Relaxed structures: WTeSe on PtSeTe

In the stack, the two sheets are strained by up to about 3% to share a cell.

The stack (Pt3Se7Te7W4), relaxed in r2SCAN+rVV10:
21
Lattice="6.74 0 0 3.37 5.837 0 0 0 23.8955" pbc="T T F"
Se 5.619 1.946 7.029
Se 8.986 3.893 7.029
Se 5.616 5.836 7.03
Pt 0 0 8.314
Pt 3.371 1.946 8.307
Pt 6.74 3.892 8.313
Te 4.488 0.005 9.699
Te 1.131 1.945 9.694
Te 4.491 3.886 9.701
Se 3.679 2.114 13.398
Se 7.044 2.117 13.409
Se 5.368 5.037 13.402
Se 8.738 5.031 13.404
W 0.311 0.17 15.038
W 3.682 0.17 15.036
W 1.995 3.087 15.037
W 5.362 3.09 15.037
Te 3.68 2.115 16.916
Te 7.049 2.116 16.917
Te 5.365 5.035 16.917
Te 8.735 5.034 16.917
